Relaxed structures: PbSnO3/KTaO3 on KNb0.5Sb0.5O3(001)

Each layer is strained to the substrate's lattice, and an alloy is one ordered cell. In a superlattice, the layers' middles were held while the interfaces relaxed.

Bulk PbSnO3, strained in its (001) plane, started from a⁻a⁻c⁺ tilts (PbSnO3), relaxed in r2SCAN:
{"group": "Pnma", "cell": {"a": 5.629, "b": 8.354, "c": 5.629}, "sites": [["O", "4c", 0.0065, 0.25, 0.0502], ["O", "8d", 0.2037, 0.0208, 0.7032], ["Pb", "4c", 0.0181, 0.75, 0.5048], ["Sn", "4a", 0, 0, 0]]}

Bulk PbSnO3, strained in its (001) plane, started from a⁻a⁻c⁻ tilts (PbSnO3), relaxed in r2SCAN:
{"group": "C2/c", "cell": {"a": 10.045, "b": 5.629, "c": 5.629, "beta": 123.63}, "sites": [["O", "4e", 0, 0.2872, 0.75], ["O", "8f", 0.2387, 0.0506, 0.6885], ["Pb", "4e", 0, 0.261, 0.25], ["Sn", "4c", 0.25, 0.25, 0]]}

Bulk KTaO3, strained in its (001) plane, started from a⁻a⁻c⁻ tilts (KTaO3), relaxed in r2SCAN:
{"group": "P4/mmm", "cell": {"a": 3.98, "c": 3.994}, "sites": [["K", "1b", 0, 0, 0.5], ["O", "1d", 0.5, 0.5, 0.5], ["O", "2f", 0, 0.5, 0], ["Ta", "1c", 0.5, 0.5, 0]]}

A superlattice of the two layers (11 K, 72 O, 13 Pb, 13 Sn and 11 Ta atoms), relaxed in r2SCAN:
120
Lattice="5.629 0 0 0 5.629 0 0 -0.2135 49.1461" pbc="T T T"
Ta 5.615 0.011 0.012
K 2.809 0.01 1.987
O 2.781 2.844 2.033
K 5.617 2.819 1.986
O 0.022 5.616 1.968
Ta 5.628 0.007 4.01
O 1.399 1.404 3.997
O 4.222 1.406 3.979
Ta 2.809 2.825 3.973
O 1.395 4.228 4.011
O 4.221 4.231 3.991
K 2.813 0.004 5.989
O 5.621 0.005 5.99
O 2.816 2.814 5.994
K 5.626 2.818 5.989
Ta 0 0 7.987
O 1.407 1.408 7.986
O 4.221 1.407 7.987
Ta 2.814 2.815 7.987
O 1.408 4.222 7.986
O 4.222 4.221 7.987
O 0.001 0 9.983
K 2.815 0 9.983
K 0 2.814 9.983
O 2.814 2.815 9.983
Ta 0 0 11.98
O 1.407 1.408 11.981
O 4.221 1.407 11.98
Ta 2.814 2.814 11.98
O 1.408 4.222 11.981
O 4.222 4.221 11.98
K 2.814 0 13.977
O 5.628 0 13.977
K 0 2.815 13.977
O 2.815 2.814 13.977
Ta 0.004 -0.002 15.971
O 1.41 1.405 15.973
O 4.225 1.405 15.978
Ta 2.818 2.813 15.972
O 1.411 4.22 15.97
O 4.225 4.219 15.975
O 0.012 -0.01 17.97
K 2.824 -0.003 17.961
K 0.01 2.812 17.963
O 2.811 2.815 17.97
O 4.231 1.404 19.936
Ta 0.025 0.001 19.968
O 1.421 1.391 19.968
Ta 2.842 2.813 19.969
O 1.409 4.212 19.98
O 4.215 4.227 19.959
O 5.585 0.006 21.945
O 2.852 2.771 21.945
K 0.027 2.818 21.994
Pb 2.865 0.015 22.112
O 1.714 4.498 23.94
Sn 0.02 -0.012 24.055
O 3.958 1.112 24.07
O 1.182 1.635 24.097
Sn 2.832 2.801 24.054
O 4.475 3.972 24.126
Pb 0.075 2.846 26.121
O 2.647 2.936 26.149
Pb 2.766 -0.089 26.155
O 0.19 5.452 26.151
O 4.513 1.649 28.114
Sn 0.002 -0.046 28.237
Sn 2.821 2.77 28.237
O 3.929 4.473 28.202
O 1.697 1.078 28.275
O 1.129 3.894 28.364
Pb 2.869 -0.023 30.317
O 5.434 0.025 30.327
O 3.012 2.664 30.328
Pb 5.57 2.71 30.329
O 1.123 1.608 32.324
O 1.692 4.423 32.324
Sn 0 -0.082 32.418
Sn 2.814 2.732 32.418
O 3.937 1.042 32.513
O 4.506 3.857 32.513
O 0.209 -0.099 34.509
Pb 2.753 -0.099 34.509
Pb 0.062 2.716 34.509
O 2.605 2.716 34.509
O 4.506 1.575 36.506
O 3.937 4.39 36.506
Sn 0 -0.115 36.6
Sn 2.814 2.7 36.6
O 1.692 1.009 36.695
O 1.123 3.824 36.695
Pb 2.876 -0.131 38.691
O 5.42 -0.131 38.691
O 3.024 2.683 38.691
Pb 5.567 2.683 38.691
O 1.13 1.535 40.731
O 1.69 4.351 40.665
Sn 0.001 -0.149 40.783
Sn 2.818 2.663 40.781
O 3.944 0.978 40.889
O 4.513 3.784 40.853
Pb 0.055 2.7 42.862
O 2.627 2.77 42.876
O 0.185 5.333 42.88
Pb 2.756 5.41 42.882
O 4.511 1.515 44.858
O 3.915 4.334 44.948
Sn 5.621 -0.185 44.974
O 1.711 0.91 44.993
Sn 2.804 2.63 44.963
O 1.096 3.732 45.094
O 2.961 2.477 47.03
Pb 2.825 -0.126 47.051
O 5.516 -0.104 47.055
Pb 5.55 2.583 47.062
O 1.332 1.218 49.033
O 4.292 3.99 49.05
O 1.414 4.087 48.976
O 4.189 1.128 49.129
Sn 2.8 2.617 49.13
